Relaxed crystal structures

Ge2SeS (P-1), relaxed in r2SCAN+rVV10:
{"group": "P-1", "cell": {"a": 5.83, "b": 5.824, "c": 11.378, "alpha": 101.92, "beta": 101.78, "gamma": 101.08}, "sites": [["Ge", "2i", 0.1158, 0.2425, 0.1216], ["Ge", "2i", 0.2418, 0.6236, 0.6281], ["Ge", "2i", 0.2431, 0.8713, 0.379], ["Ge", "2i", 0.3621, 0.2443, 0.8726], ["Se", "2i", 0.2042, 0.7002, 0.148], ["S", "2i", 0.2895, 0.8105, 0.8472], ["Se", "2i", 0.3035, 0.3019, 0.3528], ["S", "2i", 0.1924, 0.2137, 0.6537]]}
